Relaxed structures from a DFT study of Sn on Rh's site at the 1/2⟨110⟩ edge dislocation in Rh (Fm-3m)

They can include metastable forms and reference structures, such as a clean host or a free molecule. Learned potentials proposed many of the starting structures, and made any amorphous part.

The defect in the dipole's cell (Rh743Sn), relaxed in PBEsol with the first 502 atoms held:
744
Lattice="41.6992 0 0 0.0692 26.1953 2.3156 0 0 9.2623" pbc="T T T"
Rh 16.78 1.034 0.742
Rh 36.153 1.019 0.745
Rh 14 1.176 0.719
Rh 11.214 1.309 0.691
Rh 22.491 7.32 0.716
Rh 25.157 7.276 0.715
Rh 27.825 7.275 0.715
Rh 30.493 7.317 0.715
Rh 19.832 7.403 0.717
Rh 33.156 7.396 0.716
Rh 17.188 7.516 0.725
Rh 35.806 7.503 0.72
Rh 38.43 7.634 0.739
Rh 25.084 0.738 0.801
Rh 27.861 0.737 0.801
Rh 22.314 0.795 0.788
Rh 30.628 0.792 0.788
Rh 19.55 0.901 0.766
Rh 33.389 0.894 0.767
Rh 14.578 7.658 0.751
Rh 12.017 7.824 0.811
Rh 41.007 7.792 0.788
Rh 1.848 7.905 0.868
Rh 4.384 7.889 0.949
Rh 9.481 7.899 0.9
Rh 6.939 7.875 0.963
Rh 7.033 3.547 1.344
Rh 12.718 3.399 1.441
Rh 1.308 3.503 1.411
Rh 9.903 3.521 1.391
Rh 4.162 3.551 1.354
Rh 23.942 16.073 1.432
Rh 26.51 16.068 1.42
Rh 29.078 16.066 1.433
Rh 23.738 2.932 1.529
Rh 26.478 2.904 1.532
Rh 29.216 2.93 1.529
Rh 20.998 3.008 1.517
Rh 31.953 3.004 1.519
Rh 18.252 3.119 1.499
Rh 34.696 3.109 1.502
Rh 37.447 3.234 1.481
Rh 15.493 3.253 1.474
Rh 40.213 3.371 1.452
Rh 21.224 9.548 1.485
Rh 23.859 9.484 1.477
Rh 26.498 9.463 1.474
Rh 29.138 9.481 1.477
Rh 31.776 9.541 1.483
Rh 18.597 9.649 1.496
Rh 34.407 9.638 1.492
Rh 15.987 9.783 1.515
Rh 37.022 9.764 1.509
Rh 13.395 9.936 1.548
Rh 21.361 16.123 1.467
Rh 31.661 16.115 1.47
Rh 34.248 16.243 1.51
Rh 18.775 16.253 1.508
Rh 16.181 16.405 1.539
Rh 10.809 10.058 1.59
Rh 13.569 16.535 1.557
Rh 5.607 5.671 1.94
Rh 2.731 5.662 2.002
Rh 8.459 5.662 1.965
Rh 11.401 5.601 2.108
Rh 25.235 18.293 2.093
Rh 27.79 18.286 2.097
Rh 16.992 5.339 2.244
Rh 35.967 5.327 2.25
Rh 14.24 5.472 2.208
Rh 38.702 5.452 2.223
Rh 41.498 5.583 2.156
Rh 22.575 11.704 2.241
Rh 25.194 11.664 2.229
Rh 27.812 11.662 2.229
Rh 30.432 11.698 2.241
Rh 22.695 18.273 2.163
Rh 30.329 18.262 2.172
Rh 20.159 18.365 2.249
Rh 22.426 5.138 2.272
Rh 25.132 5.09 2.277
Rh 27.836 5.09 2.277
Rh 30.541 5.136 2.273
Rh 19.714 5.225 2.262
Rh 33.25 5.219 2.264
Rh 19.958 11.789 2.258
Rh 33.052 11.78 2.257
Rh 17.351 11.916 2.278
Rh 35.662 11.901 2.276
Rh 14.754 12.065 2.305
Rh 12.157 12.201 2.336
Rh 32.866 18.359 2.256
Rh 17.592 18.531 2.305
Rh 14.976 18.669 2.328
Rh 18.145 25.012 2.33
Rh 34.92 25 2.33
Rh 15.367 25.154 2.306
Rh 12.598 25.284 2.283
Rh 23.721 24.787 2.385
Rh 26.539 24.764 2.396
Rh 29.353 24.784 2.384
Rh 20.931 24.876 2.357
Rh 32.139 24.871 2.355
Rh 15.391 1.105 3.046
Rh 37.538 1.086 3.05
Rh 12.607 1.247 3.021
Rh 9.82 1.358 2.991
Rh 23.824 7.293 3.031
Rh 26.491 7.27 3.03
Rh 29.16 7.291 3.031
Rh 21.16 7.357 3.032
Rh 31.826 7.352 3.031
Rh 34.484 7.447 3.033
Rh 18.507 7.456 3.035
Rh 15.878 7.583 3.05
Rh 37.122 7.566 3.042
Rh 21.312 13.932 3.018
Rh 23.912 13.874 2.99
Rh 26.507 13.86 2.98
Rh 29.102 13.869 2.991
Rh 31.704 13.924 3.019
Rh 34.305 14.039 3.05
Rh 26.473 0.73 3.118
Rh 20.932 0.843 3.093
Rh 23.698 0.76 3.112
Rh 29.246 0.758 3.112
Rh 32.009 0.839 3.093
Rh 18.166 0.966 3.069
Rh 34.77 0.955 3.071
Rh 13.291 7.742 3.093
Rh 39.725 7.71 3.074
Rh 0.58 7.864 3.14
Rh 18.713 14.05 3.051
Rh 16.117 14.2 3.079
Rh 13.514 14.338 3.102
Rh 16.527 20.783 3.133
Rh 13.798 20.905 3.111
Rh 3.115 7.908 3.229
Rh 10.748 7.88 3.169
Rh 19.302 20.645 3.183
Rh 33.753 20.635 3.176
Rh 5.66 7.875 3.282
Rh 8.213 7.888 3.255
Rh 22.202 20.537 3.324
Rh 30.872 20.53 3.307
Rh 25.11 20.503 3.421
Rh 27.954 20.499 3.417
Rh 2.727 3.541 3.696
Rh 5.598 3.55 3.658
Rh 8.47 3.543 3.677
Rh 11.318 3.47 3.736
Rh 25.227 16.07 3.738
Rh 27.792 16.065 3.739
Rh 25.108 2.911 3.847
Rh 27.847 2.91 3.847
Rh 22.369 2.965 3.84
Rh 30.584 2.962 3.841
Rh 19.627 3.06 3.824
Rh 33.324 3.054 3.827
Rh 16.875 3.184 3.803
Rh 36.07 3.17 3.808
Rh 14.108 3.325 3.774
Rh 38.828 3.302 3.783
Rh 41.604 3.441 3.75
Rh 22.541 9.511 3.796
Rh 25.179 9.468 3.791
Rh 27.818 9.467 3.79
Rh 30.457 9.506 3.795
Rh 19.909 9.594 3.805
Rh 33.093 9.586 3.803
Rh 17.29 9.713 3.82
Rh 35.717 9.698 3.815
Rh 38.323 9.835 3.837
Rh 14.689 9.859 3.846
Rh 22.653 16.088 3.763
Rh 30.368 16.08 3.765
Rh 20.069 16.18 3.804
Rh 32.954 16.171 3.806
Rh 17.48 16.331 3.841
Rh 12.102 10.006 3.884
Rh 9.517 10.087 3.924
Rh 14.877 16.474 3.865
Rh 20.824 22.717 3.941
Rh 32.239 22.713 3.938
Rh 18.038 22.864 3.904
Rh 15.274 23.003 3.876
Rh 23.664 22.631 3.999
Rh 26.537 22.621 4.026
Rh 29.408 22.625 3.994
Rh 9.921 5.642 4.338
Rh 4.181 5.672 4.271
Rh 7.027 5.668 4.258
Rh 1.252 5.631 4.398
Rh 23.962 18.278 4.437
Rh 26.513 18.297 4.4
Rh 29.061 18.266 4.444
Rh 15.623 5.404 4.545
Rh 12.839 5.542 4.488
Rh 40.089 5.519 4.515
Rh 26.503 11.659 4.543
Rh 21.428 18.301 4.524
Rh 31.596 18.293 4.532
Rh 23.779 5.109 4.591
Rh 26.484 5.084 4.593
Rh 29.188 5.107 4.591
Rh 21.071 5.178 4.583
Rh 31.895 5.173 4.585
Rh 18.355 5.279 4.57
Rh 34.607 5.27 4.573
Rh 37.33 5.388 4.554
Rh 21.266 11.741 4.565
Rh 23.885 11.679 4.55
Rh 29.122 11.675 4.55
Rh 31.743 11.733 4.564
Rh 18.653 11.848 4.583
Rh 34.359 11.836 4.581
Rh 16.052 11.989 4.606
Rh 13.456 12.138 4.636
Rh 18.882 18.449 4.597
Rh 16.289 18.604 4.635
Rh 16.755 25.083 4.633
Rh 13.981 25.221 4.61
Rh 22.324 24.823 4.688
Rh 25.126 24.769 4.709
Rh 27.951 24.767 4.708
Rh 30.748 24.82 4.686
Rh 19.538 24.941 4.658
Rh 33.53 24.933 4.658
Rh 11.214 1.309 5.322
Rh 22.491 7.32 5.347
Rh 25.157 7.276 5.346
Rh 27.825 7.275 5.346
Rh 30.493 7.317 5.347
Rh 19.832 7.403 5.348
Rh 33.156 7.396 5.347
Rh 22.613 13.896 5.318
Rh 25.21 13.864 5.298
Rh 27.803 13.86 5.298
Rh 30.403 13.889 5.319
Rh 20.012 13.984 5.35
Rh 25.084 0.738 5.432
Rh 27.861 0.737 5.432
Rh 22.314 0.795 5.419
Rh 30.628 0.792 5.419
Rh 19.55 0.901 5.397
Rh 33.389 0.894 5.398
Rh 16.78 1.034 5.373
Rh 36.153 1.019 5.376
Rh 14 1.176 5.35
Rh 17.188 7.516 5.356
Rh 35.806 7.503 5.351
Rh 38.43 7.634 5.37
Rh 14.578 7.658 5.382
Rh 12.017 7.824 5.443
Rh 41.007 7.792 5.419
Rh 33.005 13.975 5.351
Rh 17.415 14.124 5.381
Rh 14.817 14.272 5.407
Rh 15.16 20.847 5.436
Rh 1.848 7.905 5.5
Rh 9.481 7.899 5.531
Rh 32.336 20.574 5.542
Rh 17.906 20.715 5.468
Rh 4.384 7.889 5.58
Rh 6.939 7.875 5.594
Rh 20.728 20.582 5.555
Rh 23.672 20.511 5.707
Rh 26.531 20.5 5.743
Rh 29.397 20.505 5.696
Rh 1.308 3.503 6.042
Rh 7.033 3.547 5.975
Rh 9.903 3.521 6.022
Rh 4.162 3.551 5.985
Rh 20.998 3.008 6.148
Rh 18.252 3.119 6.13
Rh 34.696 3.109 6.133
Rh 37.447 3.234 6.112
Rh 15.493 3.252 6.105
Rh 12.718 3.399 6.072
Rh 40.213 3.371 6.083
Rh 21.224 9.548 6.116
Rh 23.859 9.484 6.108
Rh 26.498 9.463 6.105
Rh 29.138 9.481 6.108
Rh 31.776 9.541 6.114
Rh 18.597 9.649 6.127
Rh 34.407 9.638 6.123
Rh 15.987 9.783 6.147
Rh 37.022 9.764 6.14
Rh 21.361 16.123 6.098
Rh 23.942 16.073 6.063
Rh 26.51 16.068 6.051
Rh 29.078 16.066 6.064
Rh 31.661 16.115 6.101
Rh 34.248 16.243 6.141
Rh 18.775 16.253 6.139
Rh 23.738 2.932 6.16
Rh 26.478 2.904 6.163
Rh 29.216 2.93 6.161
Rh 31.953 3.004 6.15
Rh 13.395 9.936 6.179
Rh 10.809 10.058 6.221
Rh 16.181 16.405 6.17
Rh 13.569 16.535 6.188
Rh 19.427 22.79 6.237
Rh 33.633 22.782 6.235
Rh 16.654 22.935 6.205
Rh 13.897 23.066 6.181
Rh 25.101 22.624 6.336
Rh 27.972 22.62 6.333
Rh 22.235 22.659 6.284
Rh 30.832 22.655 6.279
Rh 2.731 5.662 6.633
Rh 5.607 5.671 6.571
Rh 8.459 5.662 6.597
Rh 11.401 5.601 6.739
Rh 25.235 18.293 6.724
Rh 27.79 18.286 6.728
Rh 14.24 5.472 6.839
Rh 41.498 5.583 6.787
Rh 22.695 18.273 6.794
Rh 30.329 18.262 6.803
Rh 22.426 5.138 6.903
Rh 25.132 5.09 6.908
Rh 27.836 5.09 6.908
Rh 30.541 5.136 6.904
Rh 19.714 5.225 6.893
Rh 33.25 5.219 6.895
Rh 16.992 5.339 6.875
Rh 35.967 5.327 6.881
Rh 38.702 5.452 6.854
Rh 22.575 11.704 6.872
Rh 25.194 11.664 6.86
Rh 27.812 11.662 6.861
Rh 30.432 11.698 6.872
Rh 19.958 11.789 6.889
Rh 33.052 11.78 6.888
Rh 17.351 11.916 6.909
Rh 35.662 11.901 6.907
Rh 14.754 12.065 6.936
Rh 20.159 18.365 6.88
Rh 32.866 18.359 6.887
Rh 17.592 18.531 6.936
Rh 15.367 25.154 6.937
Rh 12.598 25.284 6.914
Rh 12.157 12.201 6.967
Rh 14.976 18.669 6.959
Rh 23.721 24.787 7.016
Rh 26.539 24.764 7.027
Rh 29.353 24.784 7.015
Rh 20.931 24.876 6.988
Rh 32.139 24.871 6.986
Rh 18.145 25.012 6.961
Rh 34.92 25 6.961
Rh 9.82 1.358 7.622
Rh 21.312 13.932 7.649
Rh 23.912 13.874 7.621
Rh 26.507 13.86 7.611
Rh 29.102 13.869 7.622
Rh 31.704 13.924 7.65
Rh 26.473 0.73 7.749
Rh 20.932 0.843 7.724
Rh 23.698 0.76 7.743
Rh 29.246 0.758 7.742
Rh 32.009 0.839 7.724
Rh 18.166 0.966 7.7
Rh 34.77 0.955 7.702
Rh 15.391 1.105 7.677
Rh 37.538 1.086 7.681
Rh 12.607 1.247 7.652
Rh 23.824 7.293 7.662
Rh 26.491 7.27 7.661
Rh 29.16 7.291 7.662
Rh 21.16 7.357 7.663
Rh 31.826 7.352 7.662
Rh 34.484 7.447 7.663
Rh 18.507 7.456 7.666
Rh 15.878 7.583 7.681
Rh 37.122 7.566 7.673
Rh 13.291 7.742 7.723
Rh 39.725 7.71 7.705
Rh 34.305 14.039 7.682
Rh 18.713 14.05 7.682
Rh 16.117 14.2 7.711
Rh 13.514 14.338 7.733
Rh 13.798 20.905 7.742
Rh 0.58 7.864 7.771
Rh 10.748 7.88 7.8
Rh 19.302 20.645 7.814
Rh 33.753 20.635 7.808
Rh 16.527 20.783 7.764
Rh 3.115 7.909 7.86
Rh 5.66 7.875 7.913
Rh 8.213 7.888 7.885
Rh 30.872 20.53 7.938
Rh 22.202 20.537 7.955
Rh 27.955 20.499 8.048
Rh 25.11 20.503 8.052
Rh 2.727 3.541 8.327
Rh 5.598 3.55 8.288
Rh 8.47 3.543 8.308
Rh 16.874 3.183 8.434
Rh 36.07 3.17 8.439
Rh 14.108 3.325 8.405
Rh 38.828 3.302 8.414
Rh 41.604 3.441 8.381
Rh 11.318 3.469 8.366
Rh 22.541 9.511 8.427
Rh 25.179 9.468 8.421
Rh 27.818 9.467 8.421
Rh 30.457 9.506 8.426
Rh 19.909 9.594 8.436
Rh 33.093 9.586 8.434
Rh 35.717 9.698 8.446
Rh 22.653 16.088 8.394
Rh 25.227 16.07 8.369
Rh 27.792 16.065 8.37
Rh 30.368 16.08 8.396
Rh 20.069 16.18 8.434
Rh 32.954 16.171 8.437
Rh 25.108 2.911 8.478
Rh 27.847 2.91 8.478
Rh 22.369 2.965 8.471
Rh 30.584 2.962 8.472
Rh 19.627 3.06 8.455
Rh 33.324 3.054 8.457
Rh 17.29 9.713 8.451
Rh 38.323 9.835 8.468
Rh 14.689 9.859 8.477
Rh 12.102 10.006 8.515
Rh 17.48 16.331 8.471
Rh 14.877 16.474 8.496
Rh 18.038 22.864 8.535
Rh 15.274 23.003 8.507
Rh 9.517 10.087 8.555
Rh 23.664 22.631 8.631
Rh 29.408 22.625 8.625
Rh 20.824 22.717 8.572
Rh 32.239 22.713 8.569
Rh 26.537 22.621 8.657
Rh 4.181 5.672 8.902
Rh 7.027 5.668 8.889
Rh 1.251 5.631 9.029
Rh 9.921 5.642 8.969
Rh 26.513 18.297 9.031
Rh 12.839 5.542 9.119
Rh 40.089 5.519 9.145
Rh 23.962 18.278 9.068
Rh 29.061 18.266 9.075
Rh 23.779 5.109 9.221
Rh 26.484 5.084 9.224
Rh 29.188 5.107 9.222
Rh 21.071 5.178 9.214
Rh 31.895 5.173 9.216
Rh 18.355 5.279 9.201
Rh 34.607 5.27 9.204
Rh 15.623 5.404 9.176
Rh 37.33 5.388 9.185
Rh 21.266 11.741 9.196
Rh 23.885 11.679 9.181
Rh 26.503 11.659 9.174
Rh 29.122 11.675 9.181
Rh 31.743 11.733 9.195
Rh 18.653 11.848 9.214
Rh 34.359 11.836 9.212
Rh 16.052 11.989 9.237
Rh 21.428 18.301 9.155
Rh 31.596 18.293 9.163
Rh 18.882 18.449 9.228
Rh 13.981 25.221 9.241
Rh 13.456 12.138 9.266
Rh 16.289 18.604 9.266
Rh 22.324 24.823 9.319
Rh 25.126 24.769 9.34
Rh 27.95 24.767 9.339
Rh 30.748 24.82 9.317
Rh 19.538 24.941 9.289
Rh 33.53 24.933 9.288
Rh 16.755 25.083 9.264
Rh 22.613 13.896 9.949
Rh 25.21 13.864 9.928
Rh 27.803 13.861 9.929
Rh 30.403 13.889 9.95
Rh 20.012 13.984 9.981
Rh 33.005 13.975 9.982
Rh 17.415 14.124 10.012
Rh 14.817 14.272 10.038
Rh 17.906 20.715 10.099
Rh 15.16 20.847 10.066
Rh 20.728 20.582 10.186
Rh 32.336 20.574 10.173
Rh 23.673 20.511 10.338
Rh 29.397 20.505 10.327
Rh 26.531 20.5 10.374
Rh 16.654 22.935 10.836
Rh 13.897 23.066 10.812
Rh 22.235 22.659 10.915
Rh 30.833 22.655 10.91
Rh 19.427 22.79 10.867
Rh 33.633 22.782 10.866
Rh 25.101 22.624 10.966
Rh 27.972 22.619 10.964
Rh 38.924 1.154 0.723
Rh 0.005 1.287 0.699
Rh 2.791 1.382 0.67
Rh 5.602 1.409 0.655
Rh 8.423 1.39 0.663
Rh 39.62 9.91 1.538
Rh 36.841 16.388 1.539
Rh 0.508 10.041 1.577
Rh 3.093 10.101 1.614
Rh 5.664 10.1 1.632
Rh 8.23 10.099 1.623
Rh 39.452 16.516 1.558
Rh 0.38 16.612 1.568
Rh 10.944 16.632 1.567
Rh 3.026 16.684 1.578
Rh 5.673 16.702 1.578
Rh 8.309 16.69 1.575
Rh 4.288 25.437 2.249
Rh 7.064 25.438 2.249
Rh 38.262 12.041 2.299
Rh 40.861 12.18 2.329
Rh 35.434 18.519 2.308
Rh 38.048 18.652 2.327
Rh 1.644 18.845 2.301
Rh 12.334 18.779 2.334
Rh 40.695 18.761 2.331
Rh 4.358 18.895 2.3
Rh 7.012 18.896 2.332
Rh 9.678 18.858 2.333
Rh 37.692 25.136 2.309
Rh 40.457 25.264 2.287
Rh 1.517 25.375 2.264
Rh 9.836 25.386 2.261
Rh 1.765 12.266 2.361
Rh 4.366 12.3 2.384
Rh 6.96 12.307 2.388
Rh 9.557 12.279 2.368
Rh 40.312 1.223 3.028
Rh 1.397 1.342 3
Rh 4.191 1.404 2.976
Rh 7.017 1.406 2.972
Rh 36.901 14.182 3.077
Rh 39.501 14.316 3.098
Rh 0.413 14.407 3.112
Rh 10.902 14.439 3.119
Rh 3.044 14.48 3.133
Rh 5.673 14.492 3.136
Rh 8.286 14.493 3.134
Rh 36.517 20.768 3.131
Rh 39.241 20.887 3.112
Rh 0.259 20.988 3.099
Rh 11.088 21.005 3.098
Rh 2.968 21.102 3.061
Rh 5.673 21.089 3.089
Rh 8.381 21.068 3.093
Rh 35.542 16.317 3.842
Rh 1.564 23.211 3.841
Rh 9.785 23.216 3.841
Rh 4.307 23.269 3.833
Rh 7.046 23.266 3.834
Rh 40.914 9.98 3.872
Rh 1.802 10.081 3.913
Rh 4.38 10.103 3.943
Rh 6.946 10.098 3.946
Rh 38.142 16.453 3.865
Rh 1.685 16.616 3.877
Rh 12.259 16.589 3.878
Rh 40.761 16.568 3.877
Rh 4.365 16.662 3.883
Rh 6.994 16.7 3.891
Rh 9.629 16.664 3.886
Rh 35.017 22.853 3.903
Rh 37.775 22.986 3.877
Rh 12.525 23.125 3.856
Rh 40.524 23.106 3.857
Rh 36.963 11.97 4.603
Rh 39.56 12.113 4.63
Rh 34.144 18.441 4.602
Rh 36.74 18.588 4.638
Rh 13.656 18.728 4.647
Rh 39.355 18.71 4.649
Rh 36.307 25.069 4.634
Rh 39.074 25.202 4.612
Rh 0.136 25.326 4.59
Rh 11.217 25.341 4.586
Rh 2.901 25.411 4.57
Rh 5.676 25.447 4.562
Rh 8.452 25.419 4.568
Rh 0.462 12.229 4.662
Rh 10.857 12.247 4.668
Rh 3.066 12.294 4.691
Rh 5.664 12.304 4.705
Rh 8.258 12.298 4.696
Rh 0.287 18.806 4.65
Rh 11.002 18.823 4.65
Sn 3.001 18.884 4.653
Rh 5.718 18.902 4.652
Rh 8.359 18.883 4.652
Rh 0.003 1.287 5.331
Rh 2.791 1.381 5.302
Rh 5.604 1.409 5.286
Rh 8.422 1.39 5.295
Rh 38.925 1.154 5.355
Rh 35.603 14.109 5.38
Rh 38.203 14.252 5.405
Rh 12.209 14.394 5.426
Rh 40.812 14.376 5.423
Rh 1.732 14.454 5.442
Rh 9.592 14.473 5.443
Rh 37.878 20.831 5.436
Rh 40.593 20.944 5.421
Rh 9.736 21.043 5.41
Rh 12.443 20.958 5.419
Rh 1.586 21.068 5.422
Rh 4.348 21.122 5.416
Rh 7.035 21.088 5.406
Rh 4.356 14.496 5.454
Rh 6.973 14.507 5.454
Rh 35.142 20.702 5.464
Rh 39.619 9.909 6.169
Rh 0.508 10.042 6.209
Rh 3.093 10.1 6.246
Rh 36.842 16.388 6.171
Rh 39.454 16.518 6.187
Rh 0.387 16.618 6.198
Rh 3.025 16.644 6.233
Rh 10.943 16.632 6.199
Rh 5.666 16.707 6.208
Rh 8.308 16.692 6.204
Rh 36.398 22.921 6.205
Rh 39.145 23.05 6.183
Rh 0.18 23.174 6.17
Rh 2.935 23.245 6.151
Rh 8.421 23.249 6.153
Rh 11.155 23.175 6.163
Rh 5.691 23.288 6.154
Rh 5.664 10.101 6.263
Rh 8.23 10.098 6.254
Rh 38.262 12.042 6.931
Rh 35.434 18.519 6.94
Rh 37.69 25.137 6.94
Rh 40.457 25.264 6.917
Rh 1.519 25.375 6.896
Rh 4.286 25.437 6.881
Rh 7.064 25.438 6.88
Rh 9.836 25.388 6.892
Rh 40.861 12.18 6.96
Rh 1.764 12.268 6.993
Rh 4.367 12.302 7.016
Rh 6.96 12.307 7.018
Rh 9.556 12.28 6.999
Rh 38.048 18.652 6.963
Rh 1.644 18.844 7.003
Rh 12.334 18.779 6.965
Rh 40.695 18.765 6.971
Rh 4.358 18.893 7.004
Rh 7.012 18.9 6.972
Rh 9.678 18.858 6.969
Rh 1.397 1.342 7.63
Rh 4.191 1.404 7.605
Rh 7.016 1.405 7.603
Rh 40.313 1.222 7.659
Rh 36.902 14.182 7.708
Rh 39.505 14.317 7.73
Rh 0.422 14.425 7.749
Rh 39.24 20.888 7.742
Rh 0.25 20.993 7.729
Rh 11.088 21.005 7.729
Rh 2.968 21.059 7.718
Rh 5.682 21.094 7.72
Rh 8.382 21.07 7.722
Rh 10.901 14.439 7.75
Rh 3.044 14.472 7.776
Rh 5.663 14.51 7.772
Rh 8.283 14.495 7.765
Rh 36.517 20.768 7.763
Rh 40.914 9.981 8.503
Rh 1.802 10.082 8.545
Rh 35.543 16.317 8.473
Rh 38.145 16.455 8.496
Rh 12.258 16.588 8.509
Rh 40.766 16.57 8.508
Rh 1.704 16.653 8.526
Rh 4.348 16.698 8.531
Rh 6.989 16.702 8.522
Rh 9.626 16.666 8.518
Rh 35.017 22.852 8.534
Rh 37.775 22.987 8.509
Rh 12.525 23.125 8.487
Rh 40.519 23.107 8.492
Rh 1.564 23.204 8.467
Rh 9.786 23.217 8.473
Rh 4.308 23.262 8.459
Rh 7.05 23.267 8.469
Rh 4.38 10.103 8.575
Rh 6.946 10.1 8.577
Rh 36.963 11.97 9.233
Rh 34.143 18.441 9.233
Rh 39.074 25.202 9.245
Rh 0.137 25.323 9.222
Rh 11.218 25.341 9.218
Rh 2.902 25.407 9.203
Rh 5.676 25.444 9.195
Rh 8.452 25.42 9.201
Rh 39.561 12.113 9.26
Rh 0.462 12.232 9.291
Rh 10.857 12.248 9.299
Rh 3.066 12.296 9.321
Rh 5.664 12.308 9.335
Rh 8.258 12.297 9.327
Rh 36.737 18.589 9.269
Rh 13.658 18.728 9.279
Rh 39.366 18.711 9.28
Rh 0.311 18.808 9.282
Rh 11.006 18.823 9.282
Rh 3 18.875 9.283
Rh 5.693 18.902 9.283
Rh 8.349 18.883 9.282
Rh 36.306 25.069 9.266
Rh 35.603 14.11 10.011
Rh 38.202 14.251 10.035
Rh 1.612 21.03 10.033
Rh 9.734 21.042 10.041
Rh 12.442 20.958 10.05
Rh 4.323 21.082 10.028
Rh 7.03 21.086 10.038
Rh 12.209 14.394 10.057
Rh 40.809 14.375 10.052
Rh 1.731 14.461 10.077
Rh 4.356 14.503 10.089
Rh 6.976 14.506 10.083
Rh 9.593 14.472 10.074
Rh 35.143 20.702 10.095
Rh 37.881 20.83 10.066
Rh 40.597 20.943 10.053
Rh 36.399 22.921 10.836
Rh 39.15 23.048 10.814
Rh 0.197 23.158 10.795
Rh 8.416 23.247 10.784
Rh 11.154 23.175 10.794
Rh 2.935 23.254 10.769
Rh 5.675 23.27 10.779
